Relaxed structures: K5Sr2As3

Films of K5Sr2As3 with (100) faces were cut to different thicknesses. Each has the bulk's composition, and bare surfaces. Indices refer to the conventional cell of the ordered crystal (I4/mmm). The in-plane lattice was held at the bulk's, and all atoms relaxed.

K5Sr2As3 (I4/mmm), relaxed in PBEsol (Quantum ESPRESSO):
{"group": "I4/mmm", "cell": {"a": 5.369, "c": 24.086}, "sites": [["As", "2a", 0, 0, 0], ["As", "4e", 0, 0, 0.3168], ["K", "2b", 0, 0, 0.5], ["K", "8g", 0, 0.5, 0.0942], ["Sr", "4d", 0, 0.5, 0.25]]}

The (100) surface of K5Sr2As3 (I4/mmm), 5.4 Å film, relaxed in PBEsol (Quantum ESPRESSO):
20
Lattice="24.0763 0 0 0 5.3699 0 0 0 15.6881" pbc="T T F"
K 0 2.685 3.575
K 3.22 0 4.724
K 20.856 0 4.724
As 0 0 5.469
As 4.942 2.685 6.156
As 19.134 2.685 6.156
Sr 6.361 0 6.588
Sr 17.715 0 6.588
K 1.772 2.685 6.916
K 22.305 2.685 6.916
K 10.267 0 8.772
K 13.81 0 8.772
Sr 5.677 2.685 9.1
Sr 18.399 2.685 9.1
As 7.096 0 9.532
As 16.98 0 9.532
As 12.038 2.685 10.219
K 8.818 2.685 10.964
K 15.258 2.685 10.964
K 12.038 0 12.113

The (100) surface of K5Sr2As3 (I4/mmm), 8.1 Å film, relaxed in PBEsol (Quantum ESPRESSO):
30
Lattice="24.0763 0 0 0 5.3699 0 0 0 18.3763" pbc="T T F"
K 10.219 0 6.015
K 13.857 0 6.015
K 2.559 0 6.196
K 21.518 0 6.196
As 4.536 2.685 6.531
As 19.54 2.685 6.531
Sr 6.078 0 6.562
Sr 17.998 0 6.562
As 12.038 2.685 6.815
K 0 2.685 7.139
As 0 0 9.188
As 7.678 0 9.188
K 12.038 0 9.188
As 16.398 0 9.188
K 2.656 2.685 9.188
Sr 6.167 2.685 9.188
K 9.75 2.685 9.188
K 14.327 2.685 9.188
Sr 17.909 2.685 9.188
K 21.421 2.685 9.188
K 0 2.685 11.237
As 12.038 2.685 11.561
Sr 6.078 0 11.814
Sr 17.998 0 11.814
As 4.536 2.685 11.846
As 19.54 2.685 11.846
K 2.559 0 12.181
K 21.518 0 12.181
K 10.219 0 12.361
K 13.857 0 12.361

The (100) surface of K5Sr2As3 (I4/mmm), 10.8 Å film, relaxed in PBEsol (Quantum ESPRESSO):
40
Lattice="24.0763 0 0 0 5.3699 0 0 0 21.0644" pbc="T T F"
K 10.216 0 6.115
K 13.86 0 6.115
K 2.55 0 6.323
K 21.527 0 6.323
Sr 6.052 0 6.543
Sr 18.025 0 6.543
K 0 2.685 6.607
As 4.525 2.685 6.565
As 19.551 2.685 6.565
As 12.038 2.685 7.005
As 0 0 8.593
As 7.656 0 9.147
As 16.42 0 9.147
K 2.318 2.685 9.114
K 21.758 2.685 9.114
K 12.038 0 9.203
Sr 6.034 2.685 9.224
K 9.678 2.685 9.202
K 14.398 2.685 9.202
Sr 18.043 2.685 9.224
Sr 6.004 0 11.84
Sr 18.072 0 11.84
K 2.36 0 11.862
K 21.716 0 11.862
K 0 2.685 11.861
As 4.382 2.685 11.918
As 19.694 2.685 11.918
K 9.72 0 11.95
K 14.356 0 11.95
As 12.038 2.685 12.472
As 0 0 14.06
As 7.513 0 14.499
K 12.038 0 14.457
As 16.563 0 14.499
Sr 5.987 2.685 14.521
Sr 18.09 2.685 14.521
K 9.488 2.685 14.741
K 14.588 2.685 14.741
K 1.822 2.685 14.949
K 22.254 2.685 14.949
